Relaxed structures: Im-3m Cs(110) on Cmce CoGe2(201)

3 cells of Cs(110) on 2 of CoGe2(201), with [1-1-1] along [010]; the film is strained by +4.6% and +2.7% in the plane and −2.3% along its normal. The learned potential PET-MAD placed the film on the substrate, for up to three pairs of terminations. DFT then relaxed up to 6 Å on each side of the interface, with the rest of the substrate held and the rest of the film rigid, and the same atoms of each slab alone.

The interface (Co24Cs9Ge48), relaxed in r2SCAN+rVV10:
81
Lattice="5.5821 0 0 0 15.5002 0 0 0 34.56" pbc="T T F"
Ge 1.524 4.345 6.508
Ge 4.315 12.095 6.508
Ge 4.188 0.599 6.734
Ge 1.397 8.349 6.734
Ge 1.392 0.558 6.777
Co 0.046 2.552 6.835
Ge 4.183 8.308 6.777
Co 2.838 10.303 6.835
Co 2.773 6.339 6.935
Co 5.564 14.089 6.935
Ge 4.478 4.684 6.983
Ge 1.687 12.434 6.983
Ge 0.822 6.121 8.3
Ge 3.613 13.871 8.3
Ge 1.428 2.552 8.721
Ge 4.181 2.551 8.693
Co 2.778 4.533 8.727
Ge 1.39 10.301 8.693
Ge 4.219 10.302 8.721
Co 5.569 12.283 8.727
Co 2.792 0.571 8.84
Co 0.001 8.321 8.84
Ge 3.664 6.81 9.046
Ge 0.873 14.56 9.046
Ge 4.705 0.32 10.309
Ge 1.915 8.07 10.309
Co 5.575 6.546 10.604
Co 2.784 14.296 10.604
Co 5.574 2.58 10.695
Ge 1.37 4.576 10.659
Ge 4.173 4.565 10.652
Co 2.783 10.331 10.695
Ge 1.382 12.315 10.652
Ge 4.161 12.326 10.659
Ge 1.907 1.076 11.021
Ge 4.698 8.827 11.021
Ge 3.683 2.325 12.233
Ge 0.891 10.08 12.222
Co 0.016 0.826 12.542
Co 2.808 8.574 12.523
Ge 1.434 6.555 12.573
Ge 4.203 6.563 12.581
Ge 1.416 14.322 12.595
Ge 4.221 14.313 12.588
Co 2.804 4.58 12.686
Co 0.013 12.34 12.688
Ge 0.885 3.07 12.939
Ge 3.668 10.826 12.925
Ge 4.712 4.308 14.227
Ge 1.925 12.066 14.216
Co 2.791 2.808 14.436
Co 5.58 10.552 14.417
Ge 4.152 0.826 14.512
Co 0.041 6.564 14.517
Ge 1.363 8.563 14.478
Ge 4.189 8.562 14.523
Co 2.833 14.307 14.544
Ge 1.405 0.812 14.563
Ge 1.956 5.025 14.998
Ge 4.747 12.739 14.996
Ge 3.844 6.438 16.136
Ge 1.082 14.166 16.224
Co 0.004 4.793 16.372
Co 2.692 8.504 16.424
Ge 1.407 10.517 16.439
Co 2.799 12.503 16.383
Co 5.511 0.78 16.455
Ge 1.372 2.792 16.518
Ge 4.182 2.795 16.527
Ge 4.149 10.443 16.496
Ge 3.989 14.536 16.742
Ge 1.046 6.877 16.769
Cs 2.152 0.721 19.284
Cs 3.123 5.211 19.284
Cs 5.515 12.168 19.288
Cs 0.585 3.352 23.827
Cs 4.306 8.518 23.827
Cs 2.445 13.685 23.827
Cs 4.307 0.77 28.076
Cs 2.447 5.936 28.076
Cs 0.586 11.103 28.076

The strained slab of Im-3m Cs(110) alone (Cs9), relaxed in r2SCAN+rVV10:
9
Lattice="5.5821 0 0 0 15.5002 0 0 0 21.6" pbc="T T F"
Cs 4.322 0.762 6.548
Cs 2.461 5.929 6.548
Cs 0.6 11.096 6.548
Cs 0.6 3.346 10.803
Cs 4.322 8.512 10.803
Cs 2.461 13.679 10.803
Cs 4.323 0.764 15.053
Cs 2.462 5.93 15.053
Cs 0.601 11.097 15.053
